Relaxed structures: Pm-3m Mg3NF3(100) on Fm-3m SrS(100)

1 cell of Mg3NF3(100) on 1 of SrS(100), with [001] along [011]; the film is strained by +1.9% and +1.9% in the plane and −0.7% along its normal. The learned potential PET-MAD placed the film on the substrate, for up to three pairs of terminations. DFT then relaxed up to 6 Å on each side of the interface, with the rest of the substrate held and the rest of the film rigid, and the same atoms of each slab alone.

The interface (15 F, 15 Mg, 5 N, 6 S and 6 Sr atoms), relaxed in r2SCAN+rVV10:
47
Lattice="4.2603 0 0 0 4.2603 0 0 0 50.4" pbc="T T F"
S 0.004 0.003 7.084
Sr 2.134 2.133 7.129
Sr 0.005 0.004 10.071
S 2.133 2.134 10.087
S 0 0 13.093
Sr 2.13 2.13 13.093
Sr 0 0 16.106
S 2.13 2.13 16.106
Sr 2.129 2.127 19.08
S 4.259 4.257 19.15
S 2.128 2.125 21.974
Sr 4.258 4.255 22.246
Mg 2.129 2.122 24.418
F 4.258 2.121 24.411
F 2.128 4.253 24.411
N 2.127 2.122 26.493
Mg 4.258 2.122 26.488
Mg 2.127 4.252 26.488
F 4.258 4.252 26.479
Mg 2.128 2.122 28.572
F 4.258 2.121 28.571
F 2.128 4.252 28.571
N 2.128 2.122 30.652
Mg 4.258 2.122 30.652
Mg 2.128 4.252 30.652
F 4.258 4.252 30.652
Mg 2.128 2.122 32.728
F 4.258 2.122 32.728
F 2.128 4.252 32.728
N 2.128 2.122 34.804
Mg 4.258 2.122 34.804
Mg 2.128 4.252 34.804
F 4.258 4.252 34.804
Mg 2.128 2.122 36.88
F 4.258 2.122 36.88
F 2.128 4.252 36.88
N 2.128 2.12 38.954
Mg 4.258 2.12 38.963
Mg 2.129 4.25 38.963
F 4.257 4.252 38.954
Mg 2.123 2.118 41.044
F 4.257 2.119 41.038
F 2.123 4.249 41.038
N 2.123 2.119 43.124
Mg 4.254 2.119 43.148
Mg 2.123 4.248 43.147
F 4.253 4.25 43.323

The strained slab of Pm-3m Mg3NF3(100) alone (15 F, 15 Mg and 5 N atoms), relaxed in r2SCAN+rVV10:
35
Lattice="4.2603 0 0 0 4.2603 0 0 0 32" pbc="T T F"
F 4.258 2.12 6.523
F 2.13 4.25 6.523
Mg 2.129 2.119 6.618
N 2.129 2.12 8.64
Mg 4.259 2.12 8.619
Mg 2.129 4.25 8.619
F 4.259 4.25 8.644
F 0 2.121 10.707
Mg 2.13 2.121 10.715
F 2.13 4.251 10.707
Mg 0.001 2.121 12.792
N 2.131 2.121 12.792
F 0.001 4.251 12.792
Mg 2.131 4.251 12.792
F 0.001 2.121 14.867
Mg 2.131 2.121 14.867
F 2.131 4.251 14.867
Mg 0.001 2.121 16.943
N 2.131 2.121 16.943
F 0.001 4.251 16.943
Mg 2.131 4.251 16.943
F 0.001 2.121 19.019
Mg 2.131 2.121 19.019
F 2.131 4.251 19.019
Mg 0.001 2.12 21.102
N 2.131 2.12 21.094
Mg 2.132 4.25 21.103
F 0 4.252 21.093
Mg 2.126 2.117 23.184
F 4.26 2.119 23.178
F 2.126 4.249 23.178
N 2.126 2.118 25.264
Mg 4.256 2.118 25.287
Mg 2.126 4.248 25.286
F 4.256 4.25 25.462

The interface (15 F, 15 Mg, 5 N, 6 S and 6 Sr atoms), relaxed in r2SCAN+rVV10:
47
Lattice="4.2603 0 0 0 4.2603 0 0 0 50.4" pbc="T T F"
S 0.004 0.003 6.919
Sr 2.134 2.133 6.964
Sr 0.005 0.004 9.906
S 2.133 2.134 9.922
S 0 0 12.928
Sr 2.13 2.13 12.928
Sr 0 0 15.941
S 2.13 2.13 15.941
S 0.002 4.26 18.936
Sr 2.132 2.129 18.953
Sr 0.005 4.259 21.938
S 2.134 2.129 21.987
N 0.008 4.258 24.688
Mg 0.009 2.128 24.789
Mg 2.138 4.258 24.789
F 2.138 2.128 25.029
Mg 0.008 4.258 26.847
F 0.008 2.128 26.851
F 2.138 4.258 26.851
Mg 0.008 2.128 28.932
F 2.138 2.128 28.932
N 0.008 4.258 28.927
Mg 2.138 4.258 28.932
F 0.008 2.128 31.011
Mg 0.008 4.258 31.011
F 2.138 4.258 31.011
Mg 0.008 2.128 33.087
F 2.138 2.128 33.087
N 0.008 4.258 33.087
Mg 2.138 4.258 33.087
F 0.008 2.128 35.162
Mg 0.008 4.258 35.162
F 2.138 4.258 35.162
Mg 0.008 2.128 37.238
F 2.138 2.128 37.238
N 0.008 4.258 37.238
Mg 2.138 4.258 37.238
F 0.001 2.128 39.314
Mg 0.007 4.257 39.316
F 2.136 4.257 39.314
Mg 0.002 2.126 41.414
F 2.136 2.127 41.373
N 0.005 4.256 41.388
Mg 2.135 4.255 41.414
Mg 0.005 4.253 43.422
F 0 2.129 43.493
F 2.133 4.252 43.492

The strained slab of Pm-3m Mg3NF3(100) alone (15 F, 15 Mg and 5 N atoms), relaxed in r2SCAN+rVV10:
35
Lattice="4.2603 0 0 0 4.2603 0 0 0 32" pbc="T T F"
F 2.14 2.128 6.549
Mg 0.01 2.128 6.72
N 0.01 4.258 6.735
Mg 2.14 4.258 6.72
F 0.01 2.128 8.811
Mg 0.011 4.258 8.815
F 2.141 4.258 8.81
Mg 0.012 2.128 10.898
F 2.142 2.129 10.895
N 0.012 4.259 10.896
Mg 2.142 4.258 10.898
F 0.013 2.129 12.978
Mg 0.013 4.259 12.978
F 2.143 4.259 12.978
Mg 0.013 2.129 15.054
F 2.143 2.129 15.054
N 0.013 4.259 15.054
Mg 2.143 4.259 15.054
F 0.013 2.129 17.13
Mg 0.013 4.259 17.13
F 2.143 4.259 17.13
Mg 0.013 2.129 19.206
F 2.143 2.129 19.206
N 0.013 4.259 19.206
Mg 2.143 4.259 19.206
F 0.005 2.129 21.282
Mg 0.011 4.259 21.283
F 2.14 4.258 21.282
F 2.14 2.128 23.341
Mg 0.007 2.127 23.382
N 0.009 4.258 23.356
Mg 2.139 4.256 23.381
Mg 0.01 4.254 25.39
F 0.004 2.13 25.461
F 2.137 4.253 25.46
